Relaxed structures from a DFT study of Re on C's site in C (Fd-3m)

They can include metastable forms and reference structures, such as a clean host or a free molecule. Learned potentials proposed many of the starting structures, and made any amorphous part.

A periodic cell (C255Re, charge +1, net moment 2 μB), relaxed in r2SCAN:
256
Lattice="-7.1201 7.1201 7.1201 7.1201 -7.1201 7.1201 7.1201 7.1201 -7.1201" pbc="T T T"
C 6.226 6.227 -6.223
C 7.114 5.343 -5.339
C 5.338 7.119 -5.335
C 6.226 4.45 -4.449
C 4.45 6.23 -4.447
C 3.563 3.561 -3.559
C 7.115 3.561 -3.561
C 5.339 5.34 -3.56
C 3.564 7.125 -3.558
C 2.678 2.673 -2.666
C 9.769 2.67 -2.67
C 4.451 4.45 -2.67
C 8.003 4.453 -2.673
C 2.68 6.241 -2.669
C 6.228 6.23 -2.672
C 4.451 8.012 -2.672
C 3.563 1.781 -1.779
C 7.115 1.779 -1.779
C 1.798 3.569 -1.77
C 5.34 3.555 -1.784
C 8.892 3.561 -1.778
C 3.564 5.343 -1.781
C 7.118 5.337 -1.785
C 1.782 7.125 -1.781
C 5.34 7.119 -1.784
C 3.558 8.901 -1.784
C 10.626 1.766 -1.727
C 2.675 0.893 -0.887
C 6.226 0.89 -0.89
C 4.451 2.669 -0.89
C 8.003 2.667 -0.887
C 6.229 4.439 -0.9
C 2.679 4.455 -0.884
C 0.894 6.24 -0.884
C 4.452 6.227 -0.896
C 2.666 8.013 -0.896
C 9.749 0.883 -0.85
C 0.929 2.676 -0.85
C 0 -0.001 0.007
C 3.56 0.005 -0.003
C 7.114 0.001 0.003
C 10.67 -0.009 0.02
C 1.798 1.783 0.02
C 5.339 1.78 0
C 8.879 1.777 0.02
C 0.008 3.569 0.02
C 3.564 3.559 0.003
C 7.118 3.555 -0.003
C 1.783 5.344 0.004
C 5.342 5.32 -0.019
C -0.002 7.125 0.003
C 3.558 7.119 -0.007
C 1.759 8.903 -0.019
C 2.664 -0.88 0.885
C 6.226 -0.884 0.888
C 9.784 -0.896 0.901
C 0.892 0.893 0.897
C 4.45 0.892 0.891
C 7.998 0.89 0.901
C 11.566 0.887 0.899
C -0.888 2.673 0.899
C 2.68 2.67 0.901
C 6.228 2.667 0.891
C 9.786 2.667 0.897
C 4.452 4.444 0.888
C 8.014 4.439 0.885
C 0.894 4.455 0.901
C -0.891 6.241 0.901
C 2.67 6.231 0.892
C 6.235 6.19 0.851
C 0.883 8.013 0.888
C 4.449 8.01 0.871
C 2.629 9.796 0.851
C 0.878 11.575 0.885
C 5.353 7.067 1.728
C 3.506 8.914 1.728
C 3.55 -1.761 1.771
C 7.12 -1.773 1.779
C 10.68 -1.783 1.786
C 1.776 0.005 1.781
C 5.338 0.004 1.78
C 8.896 0.001 1.786
C 0 1.781 1.785
C 3.564 1.781 1.785
C 7.114 1.779 1.785
C 10.678 1.779 1.785
C -1.78 3.561 1.785
C 1.782 3.559 1.786
C 5.34 3.556 1.78
C 8.902 3.555 1.781
C -0.002 5.343 1.786
C 3.558 5.333 1.779
C 7.128 5.321 1.771
C -1.78 7.125 1.785
C 1.772 7.119 1.779
C -0.005 8.901 1.78
C -1.782 10.675 1.785
C 1.76 10.689 1.771
C 6.229 -2.65 2.671
C 9.795 -2.668 2.674
C 2.629 -2.63 2.664
C 0.878 -0.879 2.67
C 4.446 -0.881 2.667
C 8.012 -0.884 2.674
C -0.893 0.892 2.672
C 2.669 0.892 2.671
C 6.227 0.892 2.672
C 9.789 0.89 2.673
C -2.669 2.668 2.672
C 0.889 2.669 2.673
C 4.451 2.668 2.672
C 8.009 2.667 2.671
C -0.892 4.45 2.673
C 2.666 4.444 2.674
C 6.232 4.441 2.667
C -2.669 6.23 2.671
C 0.883 6.227 2.674
C 4.449 6.21 2.671
C -0.893 8.012 2.672
C 2.649 8.01 2.671
C -2.669 9.788 2.672
C 0.88 9.793 2.667
C 3.506 -3.508 3.546
C 7.172 -3.508 3.575
C 1.759 -1.761 3.558
C 5.339 -1.768 3.56
C 8.918 -1.761 3.563
C -0.006 0.005 3.559
C 3.558 0.004 3.56
C 7.12 0.004 3.561
C -1.781 1.78 3.56
C 1.779 1.78 3.56
C 5.339 1.78 3.56
C 8.899 1.78 3.56
C -3.556 3.555 3.559
C -0.006 3.555 3.562
C 3.558 3.556 3.561
C 7.12 3.556 3.56
C -1.781 5.34 3.56
C 1.759 5.32 3.563
C 5.339 5.328 3.56
C -3.557 7.119 3.56
C -0.005 7.119 3.561
C 3.506 7.067 3.575
C -1.781 8.9 3.56
C 1.767 8.9 3.56
C 2.666 -0.884 4.447
C 0.889 0.89 4.448
C 4.451 0.892 4.449
C 8.009 0.892 4.45
C -0.893 2.668 4.449
C 2.669 2.667 4.45
C 6.227 2.668 4.449
C 9.789 2.669 4.448
C -2.671 4.45 4.448
C 8.012 4.444 4.447
C -4.445 6.227 4.447
C -0.894 6.23 4.45
C -2.669 8.012 4.449
C -0.893 9.788 4.449
C 4.449 -2.65 4.45
C 8.049 -2.63 4.457
C 6.232 -0.881 4.454
C 0.878 4.439 4.451
C 4.446 4.441 4.454
C 2.629 6.19 4.457
C 6.229 6.21 4.45
C 0.88 8.007 4.454
C 6.404 -4.275 4.626
C 4.273 7.835 4.626
C 3.558 -1.773 5.342
C 7.128 -1.761 5.35
C 1.782 0.001 5.335
C 5.34 0.004 5.341
C 0 1.779 5.336
C 3.564 1.779 5.336
C 7.114 1.781 5.336
C -1.782 3.561 5.336
C 1.776 3.555 5.339
C 5.338 3.556 5.341
C 8.896 3.559 5.335
C -3.56 5.343 5.335
C -0.006 5.337 5.339
C 3.55 5.321 5.35
C 7.12 5.333 5.342
C -5.334 7.119 5.342
C -1.782 7.125 5.336
C 1.76 7.111 5.35
C 7.172 -5.326 5.393
C 5.353 -3.508 5.393
C 5.325 7.067 5.393
C 2.67 -2.672 6.229
C 0.894 -0.896 6.22
C 4.452 -0.884 6.233
C -0.888 0.887 6.222
C 2.68 0.89 6.22
C 6.228 0.892 6.23
C -2.674 2.673 6.222
C 0.892 2.667 6.224
C 4.45 2.667 6.23
C 7.998 2.67 6.22
C 2.664 4.439 6.236
C 6.226 4.444 6.233
C -4.457 4.455 6.22
C -0.894 4.453 6.224
C -2.671 6.241 6.22
C 0.878 6.225 6.236
C 6.229 -6.23 6.25
C 4.449 -4.451 6.25
C 6.235 -2.63 6.27
C 4.442 6.19 6.27
C 5.339 -5.34 7.133
C 3.558 -3.559 7.128
C 1.783 -1.784 7.117
C 5.342 -1.761 7.14
C 0.008 -0.009 7.101
C 3.564 0.001 7.117
C -1.781 1.78 7.108
C 1.798 1.777 7.101
C 5.339 1.78 7.121
C -3.57 3.569 7.101
C 0 3.561 7.114
C 3.56 3.555 7.124
C 7.114 3.559 7.117
C -5.345 5.344 7.117
C 1.775 5.336 7.124
C 5.336 5.32 7.14
C -1.784 5.359 7.101
C 4.452 -2.668 8.017
C 2.679 -0.896 8.005
C 0.929 0.883 7.971
C 4.451 0.891 8.011
C -0.891 2.67 7.991
C 2.675 2.667 8.008
C 6.226 2.669 8.011
C 0.887 4.448 8.012
C 4.449 4.439 8.021
C -2.678 4.49 7.971
C 0.051 1.766 8.848
C -1.795 3.612 8.848
C 3.564 -1.783 8.902
C 1.798 -0.009 8.891
C 3.563 1.779 8.9
C 1.786 3.561 8.899
C -0.716 0.714 9.615
C -2.847 2.845 9.615
C 2.68 -2.681 9.79
C 0.929 -0.93 9.784
C 2.678 0.887 9.787
C 0.909 2.67 9.791
C 1.798 -1.8 10.678
C 0.051 -0.053 10.666
Re -1.781 1.78 10.681
C 1.791 1.78 10.681
C 0.909 0.89 11.57
C 0.887 -0.889 13.349

A periodic cell (C255Re, net moment 1 μB), relaxed in r2SCAN:
256
Lattice="-7.1201 7.1201 7.1201 7.1201 -7.1201 7.1201 7.1201 7.1201 -7.1201" pbc="T T T"
C 7.117 7.119 -7.116
C 6.225 6.226 -6.225
C 7.113 5.343 -5.339
C 5.338 7.119 -5.337
C 6.227 4.449 -4.449
C 4.45 6.23 -4.448
C 6.226 8.012 -4.448
C 3.562 3.56 -3.559
C 7.116 3.56 -3.561
C 5.339 5.34 -3.56
C 3.565 7.126 -3.558
C 7.113 7.126 -3.561
C 2.675 2.673 -2.667
C 4.451 4.449 -2.671
C 8.004 4.453 -2.673
C 2.681 6.243 -2.67
C 6.228 6.23 -2.672
C 4.452 8.012 -2.671
C 2.67 9.789 -2.671
C 3.561 1.781 -1.78
C 1.796 3.57 -1.771
C 5.34 3.554 -1.786
C 8.895 3.56 -1.781
C 3.565 5.343 -1.78
C 7.118 5.336 -1.785
C 1.784 7.127 -1.779
C 5.34 7.119 -1.782
C 3.559 8.901 -1.782
C 10.634 1.763 -1.735
C 2.673 0.893 -0.889
C 6.227 0.891 -0.891
C 9.753 0.886 -0.854
C 13.345 0.889 -0.877
C 0.924 2.674 -0.854
C 4.451 2.669 -0.891
C 8.005 2.667 -0.889
C 6.229 4.437 -0.902
C 2.678 4.455 -0.885
C 0.895 6.242 -0.884
C 4.452 6.226 -0.895
C 8.014 6.225 -0.899
C 2.668 8.013 -0.894
C 6.231 8.007 -0.895
C 3.559 0.007 -0.004
C 7.114 0.001 0.003
C 10.671 -0.011 0.018
C 1.796 1.784 0.018
C 5.339 1.78 -0.001
C 8.882 1.776 0.018
C 0.007 3.57 0.018
C 3.564 3.558 0.003
C 7.119 3.553 -0.004
C 1.783 5.344 0.005
C 5.343 5.317 -0.021
C -0.001 7.127 0.005
C 3.56 7.119 -0.003
C 7.127 7.109 -0.017
C 1.762 8.904 -0.017
C 6.233 6.185 0.85
C 2.663 -0.878 0.884
C 6.226 -0.882 0.887
C 9.784 -0.895 0.9
C 0.89 0.893 0.894
C 4.449 0.893 0.89
C 8 0.89 0.9
C 11.567 0.887 0.896
C -0.889 2.673 0.896
C 2.678 2.669 0.9
C 6.229 2.667 0.89
C 9.788 2.667 0.894
C 4.452 4.442 0.887
C 8.015 4.438 0.884
C 0.894 4.455 0.9
C -0.891 6.243 0.903
C 2.672 6.231 0.893
C 0.885 8.013 0.89
C 4.453 8.009 0.878
C -0.893 9.789 0.892
C 2.633 9.794 0.855
C 0.879 11.575 0.886
C 5.361 7.06 1.727
C 3.514 8.917 1.736
C 3.549 -1.758 1.77
C 7.119 -1.772 1.78
C 10.68 -1.784 1.786
C 1.774 0.007 1.78
C 5.338 0.005 1.779
C 8.897 0.001 1.785
C -0.002 1.781 1.783
C 3.563 1.781 1.784
C 7.115 1.779 1.784
C 10.68 1.779 1.783
C -1.78 3.56 1.783
C 1.781 3.558 1.785
C 5.34 3.555 1.779
C 8.904 3.553 1.78
C -0.002 5.343 1.786
C 3.559 5.332 1.78
C 7.129 5.317 1.77
C -1.78 7.126 1.786
C 1.775 7.119 1.782
C -0.003 8.901 1.781
C -1.783 10.674 1.786
C 1.762 10.691 1.772
C 6.398 7.832 2.501
C 9.794 -2.667 2.674
C 2.628 -2.625 2.666
C 6.228 -2.649 2.671
C 0.876 -0.878 2.67
C 4.446 -0.88 2.667
C 8.012 -0.882 2.673
C 2.668 0.893 2.671
C 6.227 0.892 2.672
C 9.79 0.891 2.672
C -2.669 2.668 2.672
C 0.888 2.669 2.672
C 4.45 2.667 2.672
C 8.01 2.667 2.671
C -0.892 4.449 2.673
C 2.665 4.442 2.673
C 6.232 4.439 2.667
C 9.801 4.437 2.67
C -2.669 6.23 2.671
C 0.884 6.226 2.674
C 4.45 6.208 2.671
C 8.05 6.185 2.666
C -0.892 8.012 2.673
C 2.657 8.009 2.675
C -2.67 9.788 2.673
C 0.883 9.793 2.668
C 3.506 -3.5 3.539
C 7.172 7.06 3.539
C 7.172 -3.5 3.582
C 1.757 -1.757 3.556
C 5.339 -1.766 3.56
C 8.92 -1.757 3.565
C 3.558 0.005 3.559
C 7.12 0.005 3.562
C -1.781 1.78 3.56
C 1.778 1.78 3.56
C 5.339 1.78 3.56
C 8.9 1.78 3.56
C -3.555 3.554 3.559
C -0.007 3.554 3.562
C 3.558 3.555 3.562
C 7.12 3.555 3.559
C -1.781 5.34 3.56
C 1.757 5.317 3.565
C 5.339 5.326 3.56
C 8.92 5.317 3.556
C -3.558 7.119 3.559
C -0.004 7.119 3.562
C 3.506 7.06 3.582
C -1.781 8.9 3.56
C 1.773 8.9 3.56
C 4.45 -2.649 4.45
C 2.665 -0.882 4.448
C 0.888 0.891 4.449
C 4.45 0.892 4.449
C -0.894 2.668 4.449
C 6.227 2.667 4.449
C -2.67 4.449 4.448
C 8.012 4.442 4.448
C -4.446 6.226 4.447
C -0.893 6.23 4.45
C 6.228 6.208 4.45
C -2.67 8.012 4.448
C -0.892 9.788 4.448
C 2.657 9.791 4.446
C 8.05 -2.625 4.455
C 6.232 -0.88 4.454
C 8.01 0.893 4.45
C 2.668 2.667 4.45
C 0.876 4.437 4.45
C 4.446 4.439 4.454
C 2.628 6.185 4.455
C 0.883 8.007 4.453
C 6.398 -4.272 4.62
C 4.28 7.832 4.62
C 3.559 -1.772 5.341
C 1.781 0.001 5.336
C 5.34 0.005 5.342
C -0.002 1.779 5.338
C 3.563 1.779 5.336
C 7.115 1.781 5.336
C -1.782 3.56 5.338
C 1.774 3.553 5.341
C 5.338 3.555 5.342
C 8.897 3.558 5.336
C -3.56 5.343 5.335
C -0.007 5.336 5.34
C 7.119 5.332 5.341
C -5.337 7.119 5.339
C -1.783 7.126 5.334
C 1.762 7.109 5.349
C -0.003 8.899 5.34
C 7.164 -5.323 5.385
C 5.361 -3.5 5.393
C 7.129 -1.758 5.351
C 3.549 5.317 5.351
C 5.317 7.06 5.393
C 4.453 -4.449 6.243
C 2.672 -2.672 6.228
C 4.452 -0.882 6.234
C 2.678 0.89 6.221
C 6.229 0.893 6.231
C -2.674 2.673 6.225
C 0.89 2.667 6.227
C 4.449 2.667 6.231
C 8 2.669 6.221
C 2.663 4.438 6.236
C 6.226 4.442 6.234
C -4.456 4.455 6.221
C -0.895 4.453 6.225
C -2.671 6.243 6.218
C 0.879 6.225 6.235
C 8.006 6.231 6.228
C 6.233 -2.625 6.271
C 4.445 6.185 6.271
C 5.339 -5.34 7.127
C 3.56 -3.56 7.124
C 1.783 -1.785 7.116
C 5.343 -1.757 7.142
C 3.564 0.001 7.118
C -1.781 1.78 7.114
C 1.796 1.776 7.103
C 5.339 1.78 7.122
C -3.569 3.57 7.103
C -0.003 3.56 7.117
C 3.559 3.553 7.125
C 7.114 3.558 7.118
C -5.345 5.344 7.116
C 1.775 5.336 7.125
C 5.334 5.317 7.142
C -1.786 5.363 7.099
C 4.452 -2.667 8.016
C 2.678 -0.895 8.006
C 0.924 0.886 7.975
C 4.451 0.891 8.012
C -0.896 2.671 7.998
C 2.673 2.667 8.01
C 0.886 4.448 8.013
C 4.449 4.437 8.023
C -2.675 4.495 7.97
C -1.803 3.62 8.847
C 3.565 -1.784 8.901
C 1.796 -0.011 8.892
C 0.043 1.763 8.856
C 3.561 1.779 8.901
C 1.783 3.56 8.902
C -2.84 2.848 9.621
C 2.675 0.887 9.788
C 0.901 2.671 9.795
Re -1.781 1.78 10.681
C 1.785 1.78 10.68
C 0.901 0.889 11.566

A periodic cell (C255Re, charge -1), relaxed in r2SCAN:
256
Lattice="-7.1201 7.1201 7.1201 7.1201 -7.1201 7.1201 7.1201 7.1201 -7.1201" pbc="T T T"
C 6.226 6.227 -6.224
C 7.113 5.344 -5.339
C 5.338 7.12 -5.337
C 6.227 4.449 -4.449
C 4.45 6.231 -4.448
C 3.562 3.56 -3.558
C 7.116 3.56 -3.561
C 5.339 5.34 -3.56
C 3.565 7.126 -3.558
C 2.675 2.673 -2.667
C 4.451 4.449 -2.671
C 8.004 4.453 -2.673
C 2.681 6.242 -2.67
C 6.228 6.231 -2.672
C 4.451 8.012 -2.671
C 3.562 1.781 -1.779
C 7.116 1.779 -1.779
C 1.798 3.57 -1.77
C 5.341 3.554 -1.786
C 8.895 3.558 -1.781
C 3.565 5.344 -1.78
C 7.119 5.336 -1.786
C 1.783 7.126 -1.78
C 5.34 7.12 -1.782
C 3.559 8.901 -1.782
C 10.627 1.755 -1.727
C 2.674 0.893 -0.887
C 6.227 0.891 -0.89
C 4.451 2.669 -0.89
C 8.004 2.667 -0.887
C 6.228 4.438 -0.902
C 2.679 4.455 -0.884
C 0.894 6.24 -0.885
C 4.452 6.227 -0.895
C 2.666 8.013 -0.895
C 9.748 0.888 -0.848
C 0.93 2.672 -0.848
C -0.003 0.002 0.004
C 3.559 0.006 -0.003
C 7.113 0 0.004
C 10.669 -0.01 0.019
C 1.801 1.785 0.022
C 5.339 1.78 0
C 8.877 1.775 0.022
C 0.009 3.57 0.019
C 3.565 3.56 0.004
C 7.119 3.554 -0.003
C 1.784 5.345 0.005
C 5.344 5.318 -0.021
C -0.002 7.126 0.004
C 3.561 7.122 -0.003
C 1.757 8.905 -0.021
C 6.231 6.189 0.849
C 2.628 9.792 0.849
C 2.664 -0.88 0.885
C 6.226 -0.885 0.888
C 9.784 -0.895 0.901
C 0.892 0.893 0.896
C 4.45 0.892 0.891
C 7.997 0.891 0.903
C 11.566 0.887 0.896
C -0.889 2.673 0.896
C 2.681 2.669 0.903
C 6.228 2.668 0.891
C 9.786 2.667 0.896
C 4.452 4.445 0.888
C 8.014 4.44 0.885
C 0.894 4.455 0.901
C -0.892 6.242 0.903
C 2.672 6.233 0.893
C 0.884 8.013 0.888
C 4.451 8.013 0.88
C 0.879 11.575 0.885
C 5.364 7.068 1.728
C 3.507 8.925 1.728
C 3.549 -1.761 1.77
C 7.117 -1.776 1.782
C 10.679 -1.784 1.787
C 1.775 0.006 1.781
C 5.338 0.003 1.78
C 8.895 0 1.787
C -0.001 1.781 1.783
C 3.565 1.782 1.786
C 7.113 1.778 1.786
C 10.679 1.779 1.783
C -1.78 3.56 1.783
C 1.783 3.56 1.787
C 5.34 3.557 1.78
C 8.903 3.554 1.781
C -0.002 5.344 1.787
C 3.561 5.336 1.782
C 7.129 5.321 1.77
C -1.779 7.126 1.786
C 1.775 7.122 1.782
C -0.004 8.901 1.78
C -1.783 10.674 1.786
C 1.76 10.69 1.77
C 6.226 -2.659 2.673
C 9.794 -2.667 2.674
C 2.628 -2.629 2.668
C 0.877 -0.878 2.671
C 4.446 -0.884 2.668
C 8.012 -0.885 2.674
C -0.894 0.892 2.672
C 2.669 0.892 2.671
C 6.227 0.891 2.673
C 9.79 0.891 2.672
C -2.669 2.668 2.672
C 0.888 2.669 2.672
C 4.451 2.669 2.673
C 8.008 2.668 2.671
C -0.892 4.449 2.672
C 2.666 4.445 2.674
C 6.231 4.444 2.668
C -2.669 6.231 2.671
C 0.884 6.227 2.674
C 4.451 6.219 2.673
C -0.893 8.012 2.673
C 2.658 8.013 2.673
C -2.67 9.788 2.673
C 0.883 9.793 2.668
C 3.507 -3.508 3.536
C 7.171 -3.508 3.585
C 1.757 -1.758 3.555
C 5.339 -1.775 3.56
C 8.921 -1.758 3.566
C -0.007 0.006 3.559
C 3.559 0.003 3.559
C 7.119 0.003 3.562
C -1.781 1.78 3.56
C 1.779 1.78 3.56
C 5.339 1.78 3.56
C 8.899 1.78 3.56
C -3.555 3.554 3.559
C -0.007 3.554 3.562
C 3.559 3.557 3.562
C 7.119 3.557 3.559
C -1.781 5.34 3.56
C 1.757 5.318 3.566
C 5.339 5.335 3.56
C -3.558 7.12 3.559
C -0.004 7.12 3.562
C 3.507 7.068 3.585
C -1.781 8.9 3.56
C 1.774 8.9 3.56
C 4.451 -2.659 4.448
C 2.666 -0.885 4.447
C 0.888 0.891 4.448
C 4.451 0.891 4.448
C 8.008 0.892 4.45
C -0.894 2.668 4.449
C 2.669 2.668 4.449
C 6.226 2.669 4.448
C 9.79 2.669 4.448
C -2.67 4.449 4.448
C 0.877 4.438 4.45
C 8.012 4.445 4.447
C -4.446 6.227 4.447
C -0.893 6.231 4.449
C 6.226 6.219 4.448
C -2.67 8.012 4.448
C -0.893 9.788 4.448
C 2.658 9.788 4.448
C 8.05 -2.629 4.453
C 6.231 -0.884 4.453
C 4.446 4.444 4.453
C 2.628 6.189 4.453
C 0.883 8.007 4.453
C 6.398 -4.281 4.619
C 4.28 7.841 4.619
C 3.561 -1.776 5.339
C 1.783 0 5.334
C 5.34 0.003 5.341
C -0.001 1.779 5.338
C 3.565 1.778 5.335
C 7.113 1.782 5.335
C -1.782 3.56 5.338
C 1.775 3.554 5.34
C 5.338 3.557 5.341
C 8.895 3.56 5.334
C -3.561 5.344 5.334
C -0.007 5.336 5.34
C 7.117 5.336 5.339
C -5.337 7.122 5.339
C -1.783 7.126 5.335
C 7.171 -5.316 5.393
C 5.364 -3.508 5.393
C 7.129 -1.761 5.35
C 3.549 5.321 5.35
C 1.76 7.11 5.35
C 5.314 7.068 5.393
C 6.226 -6.228 6.241
C 4.451 -4.453 6.241
C 2.672 -2.673 6.227
C 0.894 -0.895 6.22
C 4.452 -0.885 6.233
C -0.889 0.887 6.225
C 2.681 0.891 6.218
C 6.228 0.892 6.23
C -2.674 2.673 6.225
C 0.892 2.667 6.225
C 4.45 2.668 6.23
C 7.997 2.669 6.218
C 2.664 4.44 6.236
C 6.226 4.445 6.233
C -4.456 4.455 6.22
C -0.894 4.453 6.225
C -2.67 6.242 6.218
C 0.879 6.225 6.236
C 6.231 -2.629 6.272
C 4.447 6.189 6.272
C 5.339 -5.34 7.126
C 3.561 -3.562 7.124
C 1.784 -1.785 7.116
C 5.344 -1.758 7.142
C 0.009 -0.01 7.102
C 3.565 0 7.117
C -1.781 1.78 7.115
C 1.801 1.775 7.099
C 5.339 1.78 7.12
C -3.571 3.57 7.102
C -0.003 3.558 7.117
C 3.559 3.554 7.124
C 7.113 3.56 7.117
C -5.346 5.345 7.116
C 1.774 5.335 7.125
C 5.333 5.318 7.142
C -1.787 5.362 7.099
C 4.452 -2.667 8.016
C 2.679 -0.895 8.005
C 0.93 0.888 7.969
C 4.451 0.891 8.011
C -0.894 2.667 8
C 2.674 2.667 8.008
C 6.227 2.669 8.011
C 0.886 4.447 8.014
C 4.45 4.438 8.023
C -2.673 4.491 7.969
C 0.051 1.755 8.848
C -1.806 3.612 8.848
C 3.565 -1.784 8.901
C 1.798 -0.01 8.89
C 3.562 1.779 8.9
C 1.783 3.558 8.902
C -0.722 0.721 9.622
C -2.84 2.839 9.622
C 2.681 -2.682 9.791
C 0.93 -0.931 9.788
C 2.675 0.887 9.788
C 0.9 2.667 9.793
C 1.801 -1.802 10.675
C 0.051 -0.052 10.656
Re -1.781 1.78 10.681
C 1.784 1.78 10.681
C 0.9 0.892 11.568
C 0.886 -0.887 13.348
